Relaxed structures from a DFT study of an O vacancy in amorphous Ga-Zn oxide (Ga:Zn = 1:2)

They can include metastable forms and reference structures, such as a clean host or a free molecule. Learned potentials proposed many of the starting structures, and made any amorphous part.

A periodic cell (Ga24O83Zn48, charge +2), relaxed in r2SCAN:
155
Lattice="12.67 0 0 0 12.67 0 0 0 12.67" pbc="T T T"
O 2.034 2.093 0.003
O 8.722 9.906 0.183
O 6.679 7.938 0.362
Ga 0.992 9.282 0.728
Zn 5.882 0.615 0.762
Zn 7.101 6.109 0.839
O 12.054 10.264 0.79
O 4.131 12.287 0.757
Zn 8.85 3.791 1.028
Zn 10.375 9.24 1.026
Zn 6.938 9.873 1.075
Ga 10.148 0.696 1.206
O 11.994 0.991 1.179
Ga 10.319 6.218 1.223
Zn 1.001 5.91 1.362
Zn 4.352 5.678 1.452
O 8.942 2.013 1.632
O 2.462 9.921 1.781
O 8.725 5.596 1.97
O 0.923 7.795 1.96
O 2.672 5.26 2.128
O 11.856 5.603 2.103
Zn 12.147 11.822 2.051
Zn 4.039 11.106 2.301
O 6.216 1.093 2.538
O 5.885 6.18 2.5
O 10.229 12.082 2.545
O 10.357 7.95 2.58
O 5.804 9.933 2.636
Ga 7.763 1.874 3.081
Zn 5.614 8 3.166
Ga 2.085 8.749 3.163
Zn 7.432 5.284 3.43
Zn 12.124 7.498 3.361
O 0.658 11.467 3.442
Zn 12.004 4.36 3.562
Ga 2.757 4.477 3.738
Zn 4.86 1.512 3.812
O 3.698 8.179 3.82
O 3.797 12.361 3.841
O 7.217 3.433 3.853
Zn 1.951 12.663 4.014
O 3.639 2.937 4.113
Zn 9.194 8.08 4.05
Zn 6.795 10.244 4.322
O 8.606 0.935 4.407
O 1.052 3.936 4.373
O 0.724 8.776 4.433
Ga 9.861 12.025 4.351
O 10.51 3.73 4.498
O 7.304 8.199 4.481
O 10.912 10.384 4.812
O 12.05 6.266 4.947
Ga 0.049 10.47 4.859
O 8.473 10.909 5.007
O 2.906 5.635 5.246
Zn 10.202 2.073 5.262
O 8.197 5.662 5.272
Zn 2.185 2.579 5.439
O 1.222 0.993 5.46
Ga 3.647 7.375 5.463
O 10.842 0.345 5.637
Zn 10.183 5.267 5.55
Zn 7.524 3.777 5.736
O 5.327 6.652 5.723
Zn 4.405 12.059 5.699
O 5.585 1.091 5.751
Zn 0.954 5.366 5.766
O 5.665 10.651 5.819
Ga 7.082 7.03 5.974
O 9.867 8.098 5.965
Zn 7.576 0.902 6.062
Ga 9.579 9.956 6.204
Zn 11.803 7.576 6.345
O 0.977 10.986 6.377
Zn 4.584 4.994 6.518
O 8.767 2.582 6.684
O 2.768 8.113 6.839
O 5.954 3.692 6.877
Ga 1.5 0.011 6.962
Ga 4.852 2.077 7.137
O 3.181 2.847 7.07
O 10.726 5.858 7.34
Ga 6.663 10.862 7.316
O 3.328 12.581 7.272
Zn 1.697 9.556 7.44
O 8.039 9.607 7.447
Zn 11.178 12.46 7.421
O 10.569 10.628 7.646
O 7.653 12.425 7.593
O 0.959 5.151 7.721
Zn 9.359 7.131 7.738
O 7.486 6.768 7.788
O 0.031 8.43 7.781
O 3.731 5.55 8.115
Zn 2.179 6.795 8.094
Ga 9.622 2.732 8.316
O 0.287 0.28 8.378
O 11.389 3.28 8.411
Zn 2.562 3.967 8.469
Ga 11.926 5.038 8.466
Zn 6.658 3.592 8.749
Ga 11.527 9.465 8.743
O 5.528 10.747 8.74
O 10.099 0.948 8.789
O 5.598 1.903 8.822
Zn 3.82 11.647 8.903
Ga 8.542 0.014 9.181
O 10.078 8.315 9.2
Ga 8.619 9.524 9.194
O 2.29 10.387 9.177
Zn 12.097 1.714 9.423
O 8.467 3.51 9.47
Ga 6.93 6.633 9.588
Zn 5.494 9.23 9.794
Zn 0.877 11.564 9.84
O 5.969 4.923 9.958
Ga 4.096 5.756 9.965
O 2.502 7.024 9.994
O 5.226 7.312 9.951
O 8.935 11.082 10.08
O 11.899 5.822 10.159
O 7.368 8.679 10.196
O 12.031 10.376 10.18
O 3.14 4.126 10.298
Ga 5.743 1.016 10.406
Zn 2.569 8.974 10.538
O 7.496 0.485 10.618
O 8.469 6.374 10.617
O 4.252 12.554 10.622
Zn 10.388 6.929 10.676
O 12.353 2.546 11.112
Zn 8.615 4.499 11.109
Zn 0.928 6.688 11.065
O 4.311 9.369 11.435
O 0.503 12.42 11.51
Zn 5.614 3.968 11.729
Zn 11.835 4.317 11.654
Zn 2.118 3.778 11.815
O 1.19 8.492 11.807
Zn 11.499 11.355 11.751
Ga 8.321 11.582 11.823
Zn 8.294 8.156 11.891
O 5.314 2.009 11.969
Zn 5.063 7.633 11.981
Zn 4.721 11.122 11.99
Zn 3.444 0.977 12.174
O 4.558 5.73 12.241
O 0.862 5.161 12.281
O 9.908 12.433 12.3
Ga 0.365 1.349 12.365
O 10.166 4.685 12.499
O 10.231 7.535 12.548
O 7.296 4.384 12.615
O 6.645 11.555 12.657

A periodic cell (Ga24O83Zn48, charge +2), relaxed in HSE06:
155
Lattice="12.67 0 0 0 12.67 0 0 0 12.67" pbc="T T T"
O 8.728 9.904 0.18
O 6.69 7.93 0.355
Ga 0.99 9.273 0.731
Zn 5.888 0.61 0.76
Zn 7.099 6.1 0.846
O 12.056 10.254 0.794
O 4.141 12.28 0.753
Zn 8.851 3.785 1.016
Zn 10.375 9.223 1.028
Zn 6.94 9.866 1.068
Ga 10.15 0.697 1.21
O 11.993 0.992 1.17
Ga 10.32 6.202 1.217
Zn 1.003 5.895 1.367
Zn 4.353 5.664 1.47
O 8.95 2.012 1.642
O 2.452 9.917 1.784
O 8.729 5.588 1.963
O 0.932 7.785 1.956
Zn 12.146 11.822 2.047
O 2.672 5.239 2.135
O 11.854 5.594 2.103
Zn 4.034 11.107 2.301
O 6.216 1.117 2.528
O 5.89 6.18 2.504
O 10.356 7.948 2.585
O 5.812 9.928 2.634
O 10.236 12.093 2.551
Ga 7.765 1.873 3.083
Zn 5.615 7.999 3.175
Ga 2.083 8.742 3.158
Zn 7.445 5.283 3.429
Zn 12.125 7.492 3.354
O 0.655 11.476 3.441
Zn 12.005 4.346 3.561
Ga 2.75 4.464 3.743
Zn 4.853 1.502 3.809
O 3.69 8.17 3.818
O 3.786 12.361 3.841
O 7.234 3.433 3.853
Zn 1.939 0.012 4.004
O 3.623 2.924 4.107
Zn 9.2 8.105 4.059
Zn 6.794 10.244 4.327
O 8.596 0.928 4.407
O 1.052 3.935 4.382
O 0.721 8.785 4.412
Ga 9.866 12.023 4.353
O 10.524 3.732 4.515
O 7.305 8.199 4.484
O 10.919 10.389 4.823
Ga 0.053 10.473 4.849
O 12.056 6.276 4.953
O 8.487 10.897 4.995
O 2.915 5.629 5.24
Zn 10.182 2.071 5.262
O 8.196 5.669 5.275
O 1.228 0.993 5.466
Zn 2.188 2.578 5.454
Zn 10.191 5.276 5.549
Ga 3.639 7.373 5.459
O 10.833 0.346 5.636
Zn 7.527 3.784 5.735
O 5.325 6.676 5.734
Zn 4.399 12.066 5.701
O 5.578 1.101 5.758
Zn 0.957 5.369 5.763
O 5.675 10.673 5.819
Ga 7.083 7.036 5.971
O 9.864 8.11 5.97
Zn 7.57 0.895 6.067
Ga 9.581 9.966 6.21
Zn 11.793 7.582 6.35
O 0.969 10.981 6.371
Zn 4.596 5.015 6.52
O 8.76 2.583 6.687
O 2.743 8.101 6.824
O 5.955 3.705 6.876
Ga 1.493 0 6.958
Ga 4.864 2.099 7.137
O 3.182 2.83 7.086
O 10.727 5.866 7.343
Ga 6.659 10.862 7.321
O 3.309 12.553 7.269
Zn 1.688 9.555 7.443
Zn 11.17 12.464 7.42
O 8.04 9.619 7.451
O 7.647 12.423 7.602
O 0.955 5.153 7.72
Zn 9.359 7.14 7.74
O 10.56 10.633 7.651
O 7.485 6.783 7.783
O 0.017 8.444 7.784
O 3.734 5.547 8.117
Zn 2.189 6.791 8.1
Ga 9.617 2.733 8.313
O 0.283 0.283 8.372
O 11.378 3.288 8.41
Zn 2.567 3.968 8.47
Ga 11.925 5.041 8.461
Ga 11.518 9.472 8.745
O 5.515 10.727 8.727
O 10.086 0.953 8.788
O 5.601 1.908 8.819
Zn 6.659 3.594 8.752
Zn 3.814 11.636 8.902
Ga 8.533 0.018 9.187
O 10.074 8.324 9.204
Ga 8.618 9.53 9.192
O 2.279 10.385 9.184
Zn 12.085 1.721 9.415
O 8.469 3.511 9.464
Ga 6.934 6.635 9.581
Zn 5.503 9.223 9.797
Zn 0.861 11.566 9.836
O 5.973 4.928 9.955
Ga 4.103 5.754 9.96
O 2.513 7.024 9.996
O 5.233 7.303 9.953
O 8.916 11.086 10.081
O 11.899 5.82 10.154
O 7.374 8.675 10.188
O 12.015 10.385 10.177
O 3.143 4.136 10.301
Ga 5.741 1.024 10.404
Zn 2.573 8.976 10.549
O 7.489 0.489 10.616
O 8.473 6.376 10.602
O 4.258 12.559 10.613
Zn 10.391 6.927 10.676
O 12.361 2.541 11.108
Zn 8.61 4.506 11.103
Zn 0.939 6.687 11.066
O 4.321 9.371 11.433
O 0.507 12.419 11.514
Zn 11.842 4.314 11.647
Zn 5.615 3.974 11.732
Zn 2.118 3.777 11.814
O 1.189 8.492 11.811
Zn 11.51 11.355 11.763
Ga 8.329 11.576 11.828
Zn 8.295 8.159 11.887
O 5.312 2.008 11.965
Zn 5.072 7.629 11.978
Zn 4.734 11.133 11.971
Zn 3.454 0.977 12.183
O 0.865 5.161 12.278
O 4.574 5.728 12.264
O 9.905 12.431 12.311
Ga 0.367 1.347 12.36
O 10.172 4.678 12.494
O 7.302 4.378 12.608
O 10.226 7.52 12.551
O 2.032 2.089 12.663
O 6.655 11.552 12.653

A periodic cell (Ga24O83Zn48, charge +2), relaxed in r2SCAN:
155
Lattice="12.67 0 0 0 12.67 0 0 0 12.67" pbc="T T T"
O 2.016 2.094 0.004
O 8.702 9.999 0.272
O 6.671 7.971 0.377
Ga 0.971 9.286 0.719
Zn 5.837 0.633 0.767
O 12.037 10.282 0.78
O 4.095 12.296 0.754
Zn 7.095 6.14 0.854
Zn 8.841 3.817 1.004
Zn 10.358 9.304 1.07
Zn 6.904 9.942 1.125
Ga 10.122 0.706 1.203
O 11.971 0.997 1.181
Ga 10.288 6.256 1.259
Zn 0.979 5.91 1.383
Zn 4.324 5.671 1.464
O 8.919 2.036 1.618
O 2.443 9.93 1.762
O 8.702 5.599 1.986
O 0.902 7.803 1.954
O 11.828 5.609 2.112
Zn 12.131 11.839 2.055
O 2.65 5.272 2.158
Zn 4.009 11.12 2.304
O 6.189 1.11 2.537
O 5.867 6.184 2.49
O 10.367 7.951 2.542
O 10.203 12.085 2.539
O 5.761 9.958 2.657
Ga 7.744 1.883 3.076
Ga 2.075 8.76 3.148
Zn 5.602 8.003 3.183
Zn 7.395 5.287 3.444
Zn 12.125 7.511 3.396
O 0.636 11.467 3.444
Zn 11.983 4.387 3.598
Zn 4.838 1.529 3.823
Ga 2.751 4.503 3.777
O 3.685 8.197 3.814
O 3.774 12.372 3.839
O 7.186 3.432 3.858
Zn 9.206 8.112 4.017
Zn 1.927 12.667 4.016
O 3.614 2.949 4.139
Zn 6.77 10.254 4.337
O 8.585 0.933 4.396
O 1.038 3.97 4.402
O 7.302 8.219 4.428
O 0.727 8.787 4.421
Ga 9.838 12.014 4.354
O 10.493 3.742 4.525
O 10.879 10.367 4.794
Ga 0.017 10.462 4.855
O 12.011 6.286 4.973
O 8.444 10.917 5.029
Zn 10.186 2.07 5.258
O 2.905 5.672 5.269
O 8.161 5.654 5.272
O 1.201 0.99 5.462
Zn 2.144 2.592 5.453
Zn 10.129 5.309 5.539
Ga 3.647 7.412 5.468
O 10.822 0.337 5.632
Zn 7.504 3.773 5.742
O 5.354 6.73 5.703
Zn 4.383 12.056 5.693
O 5.56 1.093 5.754
Zn 0.94 5.425 5.774
O 5.634 10.641 5.836
O 9.779 8.066 5.902
Ga 7.141 7.099 5.968
Zn 7.554 0.883 6.054
Ga 9.532 9.904 6.204
Zn 11.628 7.552 6.426
O 0.91 10.984 6.391
Zn 4.675 5.104 6.558
O 8.743 2.563 6.679
O 5.927 3.695 6.887
O 2.777 8.131 6.863
Ga 1.482 0.005 6.962
Ga 4.82 2.088 7.131
O 3.114 2.761 7.112
Ga 6.632 10.849 7.335
O 3.301 12.517 7.269
O 10.71 5.833 7.362
Zn 1.655 9.549 7.43
Zn 11.171 12.416 7.405
O 7.988 9.582 7.457
O 10.528 10.591 7.637
O 7.614 12.418 7.596
O 0.952 5.149 7.727
O 7.407 6.769 7.773
O 0.004 8.406 7.778
O 3.722 5.547 8.123
Zn 2.166 6.798 8.092
Zn 9.273 6.726 8.186
Ga 9.603 2.667 8.309
O 0.27 0.271 8.378
O 11.358 3.257 8.432
Zn 2.56 3.957 8.459
Ga 11.932 5.004 8.479
Ga 11.511 9.449 8.744
O 10.093 0.888 8.778
O 5.559 1.884 8.818
Zn 6.64 3.549 8.761
O 5.528 10.719 8.786
Zn 3.805 11.612 8.907
O 10.092 8.299 9.234
Ga 8.615 9.459 9.179
O 2.264 10.37 9.182
Ga 8.525 12.641 9.173
Zn 12.082 1.689 9.433
O 8.419 3.337 9.497
Ga 6.888 6.587 9.582
Zn 5.517 9.2 9.829
Zn 0.862 11.56 9.836
O 5.949 4.902 9.957
Ga 4.064 5.751 9.981
O 2.493 7.021 9.998
O 5.21 7.296 9.983
O 8.651 6.163 10.132
O 8.858 11.028 10.089
O 11.905 5.813 10.167
O 7.412 8.555 10.237
O 11.996 10.4 10.165
O 3.11 4.13 10.3
Ga 5.725 1.005 10.402
Zn 2.556 8.969 10.54
O 7.479 0.464 10.612
O 4.228 12.549 10.622
Zn 10.409 6.932 10.741
Zn 8.647 4.451 11.05
O 12.325 2.543 11.118
Zn 0.924 6.677 11.068
O 4.301 9.36 11.447
O 0.486 12.427 11.506
Zn 5.62 3.968 11.736
Zn 11.829 4.316 11.666
Zn 11.474 11.375 11.739
Zn 2.102 3.779 11.824
O 1.159 8.492 11.797
Ga 8.281 11.634 11.819
O 5.306 2.015 11.961
Zn 5.045 7.629 12.014
Zn 8.286 8.316 11.968
Zn 4.684 11.12 11.996
Zn 3.413 0.973 12.154
O 0.852 5.162 12.3
O 4.549 5.723 12.255
O 9.886 12.464 12.281
Ga 0.346 1.352 12.368
O 7.324 4.46 12.549
O 10.153 4.731 12.481
O 10.089 7.56 12.546
O 6.605 11.575 12.656

A periodic cell (Ga24O83Zn48, charge +2), relaxed in HSE06:
155
Lattice="12.67 0 0 0 12.67 0 0 0 12.67" pbc="T T T"
O 8.708 9.998 0.27
O 6.679 7.962 0.374
Ga 0.97 9.277 0.725
Zn 5.844 0.627 0.767
O 12.04 10.27 0.786
O 4.104 12.289 0.753
Zn 7.09 6.129 0.86
Zn 8.844 3.811 0.99
Zn 10.358 9.286 1.068
Zn 6.905 9.937 1.12
Ga 10.126 0.709 1.209
O 11.97 1 1.173
Ga 10.284 6.246 1.256
Zn 0.979 5.897 1.384
Zn 4.325 5.659 1.482
O 8.927 2.036 1.628
O 2.434 9.923 1.768
O 8.704 5.589 1.977
O 0.91 7.792 1.951
O 11.825 5.604 2.109
Zn 12.129 11.839 2.052
O 2.649 5.248 2.158
Zn 4.003 11.121 2.308
O 6.191 1.13 2.529
O 5.871 6.183 2.495
O 10.36 7.945 2.547
O 10.21 12.097 2.546
O 5.769 9.953 2.658
Ga 7.746 1.881 3.078
Ga 2.073 8.751 3.145
Zn 5.602 8.003 3.19
Zn 7.407 5.282 3.441
Zn 12.123 7.506 3.388
O 0.633 11.479 3.443
Zn 11.981 4.374 3.592
Zn 4.833 1.518 3.82
Ga 2.738 4.486 3.775
O 3.676 8.181 3.812
O 3.762 12.372 3.844
O 7.199 3.43 3.857
Zn 1.914 0.018 4.009
Zn 9.209 8.128 4.032
O 3.597 2.934 4.125
Zn 6.77 10.251 4.347
O 8.577 0.926 4.396
O 1.034 3.964 4.407
O 7.299 8.217 4.437
O 0.721 8.796 4.4
Ga 9.845 12.012 4.357
O 10.501 3.744 4.535
O 10.888 10.373 4.804
Ga 0.023 10.467 4.846
O 12.016 6.292 4.977
O 8.46 10.905 5.018
Zn 10.168 2.069 5.256
O 2.907 5.658 5.259
O 8.161 5.658 5.274
O 1.208 0.992 5.473
Zn 2.15 2.591 5.466
Zn 10.138 5.313 5.54
Ga 3.638 7.399 5.462
O 10.816 0.34 5.63
Zn 7.505 3.776 5.74
O 5.345 6.732 5.712
Zn 4.379 12.063 5.698
O 5.556 1.101 5.759
Zn 0.938 5.419 5.771
O 5.645 10.662 5.841
O 9.782 8.08 5.913
Ga 7.13 7.092 5.962
Zn 7.551 0.877 6.058
Ga 9.537 9.914 6.211
Zn 11.627 7.557 6.427
O 0.914 10.98 6.381
Zn 4.667 5.099 6.553
O 8.74 2.565 6.68
O 2.75 8.116 6.841
O 5.931 3.701 6.888
Ga 1.477 12.664 6.96
Ga 4.832 2.1 7.134
O 3.129 2.767 7.117
Ga 6.632 10.852 7.342
O 3.288 12.505 7.271
O 10.708 5.839 7.366
Zn 1.648 9.546 7.433
Zn 11.163 12.423 7.404
O 7.994 9.6 7.466
O 10.526 10.598 7.641
O 7.609 12.42 7.606
O 0.946 5.148 7.727
O 7.405 6.79 7.765
O 12.661 8.421 7.782
O 3.726 5.546 8.123
Zn 2.176 6.793 8.097
Zn 9.272 6.753 8.174
Ga 9.598 2.67 8.307
O 0.267 0.273 8.373
O 11.348 3.267 8.433
Zn 2.564 3.961 8.462
Ga 11.928 5.01 8.476
Ga 11.502 9.458 8.747
O 10.081 0.895 8.778
O 5.561 1.886 8.819
Zn 6.639 3.549 8.764
O 5.518 10.704 8.775
Zn 3.802 11.604 8.906
O 10.087 8.311 9.241
Ga 8.614 9.468 9.183
O 2.256 10.37 9.187
Ga 8.519 12.646 9.18
Zn 12.07 1.697 9.425
O 8.42 3.335 9.493
Ga 6.891 6.587 9.569
Zn 5.527 9.196 9.832
Zn 0.846 11.562 9.833
O 5.953 4.908 9.953
Ga 4.072 5.75 9.973
O 2.503 7.021 9.999
O 5.218 7.289 9.984
O 8.65 6.166 10.116
O 8.845 11.035 10.092
O 11.907 5.814 10.162
O 7.417 8.554 10.232
O 11.984 10.405 10.166
O 3.118 4.138 10.304
Ga 5.725 1.011 10.403
O 7.474 0.466 10.613
Zn 2.56 8.971 10.55
O 4.235 12.555 10.616
Zn 10.405 6.925 10.736
Zn 8.64 4.459 11.041
O 12.335 2.541 11.115
Zn 0.932 6.678 11.067
O 4.311 9.363 11.443
O 0.49 12.428 11.51
Zn 5.62 3.975 11.739
Zn 11.834 4.315 11.66
Zn 2.104 3.779 11.823
O 1.161 8.493 11.803
Zn 11.485 11.376 11.751
Ga 8.287 11.633 11.824
O 5.305 2.014 11.96
Zn 5.056 7.626 12.008
Zn 8.285 8.321 11.968
Zn 4.696 11.131 11.98
Zn 3.425 0.974 12.166
O 0.856 5.163 12.295
O 4.566 5.723 12.277
O 9.883 12.463 12.293
Ga 0.349 1.351 12.364
O 7.329 4.452 12.542
O 10.156 4.726 12.473
O 10.084 7.546 12.547
O 2.015 2.09 12.667
O 6.615 11.572 12.655

A periodic cell (Ga24O83Zn48, charge +2), relaxed in r2SCAN:
155
Lattice="12.67 0 0 0 12.67 0 0 0 12.67" pbc="T T T"
Ga 0.434 9.047 0.189
O 8.636 9.973 0.246
Zn 3.279 10.492 0.277
O 6.655 7.895 0.428
O 11.749 10.254 0.624
Zn 5.792 0.412 0.71
O 4.032 12.203 0.844
Zn 7.068 6.075 0.874
Zn 8.799 3.733 0.978
O 11.987 0.858 1.103
Zn 0.914 6.07 1.111
Zn 10.154 9.238 1.138
Zn 6.86 9.865 1.057
Ga 10.126 0.65 1.239
Ga 10.218 6.222 1.272
Zn 4.257 5.765 1.361
O 8.949 1.996 1.687
O 1.022 7.998 1.679
O 8.659 5.489 2.02
Zn 12.098 11.659 1.97
O 2.571 5.454 2.079
O 11.849 5.737 2.095
O 2.97 10.079 2.132
O 6.134 1.054 2.458
O 5.801 6.107 2.472
O 10.278 7.918 2.611
Zn 4.416 11.275 2.62
O 10.204 12.016 2.552
O 5.939 9.939 2.73
Ga 2.163 8.751 3.009
Ga 7.706 1.756 3.064
Zn 5.562 7.965 3.174
Zn 12.11 7.512 3.344
Zn 7.292 5.123 3.409
O 0.624 11.391 3.366
Zn 11.917 4.458 3.568
Ga 2.617 4.705 3.697
O 3.689 8.014 3.839
Zn 4.935 1.765 3.854
O 7.012 3.269 3.872
Zn 1.98 12.526 3.867
O 3.856 12.623 3.908
Zn 9.099 7.989 4.08
O 3.806 3.372 4.266
O 1.008 3.969 4.303
O 0.776 8.677 4.281
O 8.537 0.841 4.412
Zn 6.84 10.147 4.442
Ga 9.889 11.942 4.37
O 10.457 3.725 4.498
O 7.176 8.08 4.522
Ga 0.106 10.36 4.813
O 10.961 10.335 4.876
O 11.897 6.253 4.961
O 8.492 10.858 5.084
Zn 10.133 2.052 5.226
O 8.078 5.501 5.23
O 1.4 0.954 5.34
O 2.706 5.744 5.312
Zn 2.123 2.645 5.352
Ga 3.65 7.352 5.545
O 10.845 0.35 5.564
Zn 10.034 5.235 5.579
Zn 4.445 12.137 5.702
O 5.573 1.157 5.765
Zn 7.436 3.636 5.756
Zn 0.802 5.431 5.791
O 5.229 6.408 5.843
Zn 4.466 4.556 5.892
O 9.691 8.039 5.929
O 5.614 10.642 5.861
Ga 7.017 6.857 5.972
Zn 7.54 0.788 6.095
O 1.204 10.879 6.23
Ga 9.541 9.861 6.266
Zn 11.493 7.468 6.447
O 8.697 2.472 6.701
O 5.871 3.656 6.899
Ga 1.519 12.625 6.866
O 3.204 3.095 6.966
O 3.228 8.324 7.019
Ga 4.726 2.003 7.195
O 3.381 0.08 7.304
Zn 11.209 12.462 7.335
O 10.543 5.773 7.408
Zn 1.616 9.352 7.419
Ga 6.556 10.734 7.411
O 0.775 4.932 7.63
O 7.971 9.56 7.578
O 12.539 8.481 7.66
O 10.486 10.667 7.657
O 7.45 12.346 7.677
O 7.387 6.685 7.769
O 0.26 0.266 8.155
Ga 9.549 2.632 8.35
Zn 2.283 4.041 8.334
Ga 11.8 4.861 8.443
Zn 4.453 8.605 8.426
O 11.31 3.106 8.454
Zn 9.219 6.667 8.463
Zn 6.61 3.515 8.717
Ga 11.409 9.471 8.71
O 5.286 10.347 8.733
O 10.036 0.851 8.76
Zn 3.699 11.606 8.843
O 5.501 1.887 8.85
O 2.282 10.249 9.126
Ga 8.559 12.53 9.143
O 9.999 8.301 9.337
Ga 8.468 9.436 9.344
O 8.411 3.576 9.439
Ga 6.624 6.36 9.42
Zn 12.114 1.475 9.479
O 5.056 7.282 9.717
O 5.674 4.792 9.898
O 2.897 4.223 10.087
O 11.735 5.69 10.094
O 9.057 11.02 10.137
O 2.512 7.045 10.212
O 8.234 6.442 10.323
O 11.955 10.085 10.292
Zn 0.946 11.126 10.259
Ga 5.744 0.936 10.371
Ga 3.889 5.78 10.38
O 7.469 0.359 10.542
O 7.121 9.08 10.512
O 4.389 12.327 10.531
Zn 2.63 8.909 10.612
Zn 0.872 6.343 10.778
Zn 5.632 10.542 10.815
Zn 10.921 7.409 10.936
O 12.625 12.615 10.98
O 12.474 2.628 11.062
Zn 8.69 4.685 11.052
Zn 1.845 3.455 11.52
Zn 11.151 11.351 11.528
O 4.278 9.388 11.632
Zn 5.7 3.813 11.682
Zn 11.754 4.314 11.653
Zn 5.269 7.776 11.77
Ga 8.268 11.561 11.835
O 5.294 1.912 11.917
O 12.581 7.625 11.878
Zn 8.197 8.147 11.862
O 1.661 10.059 11.93
Zn 3.499 0.683 12.054
O 0.888 4.964 12.227
O 4.599 5.808 12.157
Ga 0.259 1.241 12.251
O 9.768 12.531 12.294
O 2.024 1.764 12.383
O 7.305 4.418 12.521
O 10.107 4.689 12.513
O 6.526 11.447 12.488
O 9.881 7.5 12.612

A periodic cell (Ga24O83Zn48, charge +2), relaxed in HSE06:
155
Lattice="12.67 0 0 0 12.67 0 0 0 12.67" pbc="T T T"
Ga 0.432 9.039 0.195
O 8.638 9.969 0.255
Zn 3.28 10.489 0.283
O 6.657 7.888 0.411
O 11.756 10.245 0.638
Zn 5.797 0.411 0.712
O 4.037 12.202 0.847
Zn 7.071 6.071 0.872
Zn 8.798 3.726 0.955
O 11.983 0.866 1.099
Zn 0.918 6.049 1.124
Zn 10.159 9.225 1.136
Zn 6.855 9.857 1.053
Ga 10.126 0.655 1.245
Ga 10.216 6.209 1.262
Zn 4.263 5.747 1.363
O 8.949 1.997 1.689
O 1.028 7.983 1.672
O 8.662 5.48 2.004
Zn 12.097 11.668 1.974
O 2.578 5.418 2.074
O 11.84 5.727 2.091
O 2.972 10.062 2.132
O 6.14 1.065 2.456
O 5.808 6.108 2.465
O 10.271 7.912 2.615
Zn 4.406 11.261 2.626
O 10.211 12.032 2.559
O 5.944 9.934 2.734
Ga 2.157 8.742 3.004
Ga 7.708 1.759 3.067
Zn 5.558 7.962 3.182
Zn 12.1 7.504 3.343
Zn 7.308 5.122 3.401
O 0.63 11.391 3.363
Zn 11.917 4.436 3.555
Ga 2.612 4.682 3.691
Zn 4.922 1.734 3.85
O 3.678 8.001 3.836
O 7.032 3.274 3.869
Zn 1.968 12.544 3.874
O 3.85 12.606 3.918
Zn 9.104 8.007 4.095
O 3.799 3.355 4.257
O 1.008 3.956 4.297
O 0.768 8.683 4.263
O 8.53 0.839 4.411
Ga 9.893 11.94 4.372
O 10.468 3.722 4.505
O 7.174 8.079 4.528
Zn 6.835 10.143 4.455
Ga 0.11 10.362 4.805
O 10.969 10.341 4.879
O 11.901 6.255 4.965
O 8.505 10.846 5.071
Zn 10.121 2.048 5.226
O 8.085 5.508 5.226
O 2.703 5.731 5.295
O 1.4 0.954 5.353
Zn 2.122 2.643 5.362
Ga 3.643 7.335 5.536
O 10.836 0.349 5.565
Zn 10.048 5.239 5.574
Zn 7.447 3.642 5.749
Zn 4.435 12.141 5.722
O 5.566 1.16 5.774
Zn 0.801 5.413 5.782
O 5.224 6.396 5.814
Zn 4.47 4.545 5.866
O 9.7 8.056 5.939
O 5.627 10.662 5.873
Ga 7.006 6.848 5.958
Zn 7.538 0.789 6.1
O 1.193 10.874 6.231
Ga 9.548 9.873 6.27
Zn 11.495 7.47 6.454
O 8.698 2.474 6.702
O 5.88 3.664 6.892
Ga 1.509 12.615 6.87
O 3.215 3.096 6.966
O 3.234 8.31 7.008
Ga 4.748 2.032 7.192
O 3.358 0.055 7.31
Zn 11.198 12.468 7.339
O 10.54 5.779 7.41
Zn 1.621 9.347 7.421
Ga 6.562 10.745 7.422
O 0.765 4.914 7.622
O 7.978 9.581 7.586
O 12.538 8.485 7.668
O 10.492 10.667 7.659
O 7.454 12.352 7.688
O 7.366 6.707 7.755
O 0.25 0.282 8.145
Ga 9.544 2.635 8.35
Zn 2.28 4.038 8.33
Ga 11.794 4.865 8.437
Zn 9.205 6.697 8.435
Zn 4.462 8.611 8.413
O 11.297 3.116 8.462
Zn 6.604 3.52 8.721
Ga 11.408 9.474 8.713
O 5.289 10.35 8.731
O 10.024 0.861 8.766
O 5.497 1.893 8.852
Zn 3.696 11.602 8.855
O 2.286 10.237 9.136
Ga 8.549 12.546 9.159
O 9.996 8.312 9.338
Ga 8.476 9.455 9.345
O 8.406 3.57 9.433
Ga 6.621 6.368 9.409
Zn 12.113 1.479 9.479
O 5.058 7.288 9.715
O 5.671 4.807 9.886
O 2.894 4.231 10.083
O 11.744 5.688 10.085
O 9.049 11.037 10.143
O 2.524 7.044 10.231
O 8.229 6.445 10.3
O 11.943 10.099 10.288
Zn 0.944 11.103 10.283
Ga 5.737 0.946 10.373
Ga 3.892 5.78 10.381
O 7.456 0.365 10.55
O 7.135 9.099 10.512
O 4.39 12.339 10.534
Zn 2.634 8.908 10.629
Zn 0.876 6.347 10.787
Zn 5.63 10.552 10.819
Zn 10.92 7.395 10.933
Zn 8.677 4.692 11.04
O 12.643 12.615 10.996
O 12.482 2.623 11.062
Zn 1.843 3.46 11.52
Zn 11.165 11.364 11.542
Zn 11.757 4.313 11.639
O 4.285 9.39 11.639
Zn 5.686 3.833 11.687
Zn 5.277 7.779 11.753
Ga 8.275 11.551 11.844
O 5.289 1.921 11.916
O 12.581 7.642 11.858
Zn 8.2 8.16 11.863
O 1.66 10.051 11.946
Zn 3.51 0.707 12.076
O 0.883 4.965 12.226
O 4.602 5.787 12.155
Ga 0.265 1.245 12.254
O 9.763 12.526 12.309
O 2.022 1.775 12.397
O 7.304 4.416 12.51
O 10.107 4.684 12.499
O 6.538 11.448 12.495
O 9.882 7.489 12.61
